Ta2V3Sn (P63/mmc)

The starting structure is a guess, made by putting other elements into another crystal's structure, and relaxing or resizing it with learned potentials.

We optimised the atoms and lattice with plane-wave r2SCAN in our DFT code, keeping the symmetry. For comparison we relaxed it with PBEsol (our DFT code), the machine-learned potential MACE-MPA-0 and the hybrid HSEsol (our DFT code).

Computing times, on virtual CPUs of a shared AMD EPYC server
Method | k-points | One run
r2SCAN (our DFT code) | 7×7×4 | 59 s on 1 CPU
r2SCAN (VASP) | 7×7×4 | not given
PBEsol (our DFT code) | 7×7×4 | 30 s on 1 CPU
MS-PBEl (VASP) | 7×7×4 | not given
r2SCAN+D3(BJ)-ATM (our DFT code) | 7×7×4 | 40 s on 1 CPU
HSEsol (our DFT code) | 7×7×4 | 45 s on 8 CPUs
HSE06 (our DFT code) | 7×7×4 | 40 s on 8 CPUs
MACE-MPA-0 | n/a | under 1 s on 1 CPU
One run is the wall time to compute the 12-atom cell from scratch, at fixed geometry with those k-points, plus any analysis of its bands, orbitals and charges, which differs between methods.

HSEsol tends to make a metal's bands too wide and its moments too large, so a GGA is often nearer to measurement. HSEsol is HSE06's screened hybrid on PBEsol in place of PBE. The density of states is a broadened average over interpolated bands, and can be 20% or more from the value at the Fermi level itself. The k-mesh alone can make changes of about 3% in the density of states, so its trend here is hardly resolved.

Formation energy (eV/atom): r2SCAN gives −0.080, PBEsol gives −0.081, MACE-MPA-0 gives −0.086
Bulk modulus (GPa): PBEsol gives 193, MACE-MPA-0 gives 183
Density of states within 0.4 eV of E_F (states/eV per atom): r2SCAN gives 1.09, PBEsol gives 1.10, HSEsol gives 0.84
Shear modulus (GPa): PBEsol gives 56, MACE-MPA-0 gives 76

At 0 K, PBEsol finds no imaginary vibration at the zone centre, though HSEsol finds it unstable against strain.

The crystal is hexagonal (P63/mmc). Its primitive cell in POSCAR format:
Ta2V3Sn
1.0
5.0602 0 0
-2.5301 4.3823 0
0 0 8.6693
V Sn Ta
6 2 4
Direct
0.8217 0.6435 0.25
0.1783 0.3565 0.75
0.1783 0.8217 0.75
0.8217 0.1783 0.25
0.3565 0.1783 0.25
0.6435 0.8217 0.75
0 0 0
0 0 0.5
0.3333 0.6667 0.0644
0.6667 0.3333 0.9356
0.6667 0.3333 0.5644
0.3333 0.6667 0.4356